Relaxed structures from a DFT study of rutile TiO2; (110) film strained 50% of the way to the lattice of IrO2

They can include metastable forms, forms that only their symmetry keeps from distorting, and reference structures, such as a clean host or a free molecule. Many lattices were held, and may come from another functional. Learned potentials proposed many of the starting structures, and made any amorphous part.

A crystal, started in the rutile structure (TiO2), relaxed in PBEsol while clamped as a (110) film:
{"group": "Cmm2", "cell": {"a": 6.41, "b": 6.439, "c": 3.047}, "sites": [["O", "4d", 0.1963, 0.5, 0.4875], ["O", "4e", 0, 0.1966, 0.9877], ["Ti", "2a", 0, 0, 0.5369], ["Ti", "2b", 0, 0.5, 0.0323]]}

A crystal, started in the rutile structure (TiO2), loosely relaxed in PBEsol while clamped as a (110) film:
{"group": "C2", "cell": {"a": 9.077, "b": 12.187, "c": 6.41, "beta": 134.93}, "sites": [["O", "4c", 0.0543, 0.4966, 0.3039], ["O", "4c", 0.0547, 0.247, 0.3047], ["O", "4c", 0.0553, 0.9971, 0.3056], ["O", "4c", 0.0557, 0.7463, 0.3062], ["O", "4c", 0.2491, 0.8717, 0.1946], ["O", "4c", 0.2495, 0.8715, 0.8049], ["O", "4c", 0.2497, 0.1221, 0.8052], ["O", "4c", 0.2499, 0.6215, 0.8047], ["Ti", "4c", 0.2342, 0.3733, 0.4787], ["Ti", "4c", 0.2349, 0.7458, 0.9789], ["Ti", "4c", 0.2404, 0.1229, 0.5023], ["Ti", "4c", 0.2455, 0.9955, 0.0098]]}

A crystal, started in the rutile structure (TiO2), relaxed in r2SCAN+rVV10 while clamped as a (110) film:
{"group": "Cmm2", "cell": {"a": 6.405, "b": 6.421, "c": 3.056}, "sites": [["O", "4d", 0.1959, 0.5, 0.4912], ["O", "4e", 0, 0.196, 0.9913], ["Ti", "2a", 0, 0, 0.5287], ["Ti", "2b", 0, 0.5, 0.0258]]}

A crystal, started in the rutile structure (TiO2), relaxed in LDA while clamped as a (110) film:
{"group": "Cmm2", "cell": {"a": 6.358, "b": 6.368, "c": 3.029}, "sites": [["O", "4d", 0.196, 0.5, 0.4921], ["O", "4e", 0, 0.1961, 0.9922], ["Ti", "2a", 0, 0, 0.5265], ["Ti", "2b", 0, 0.5, 0.0245]]}
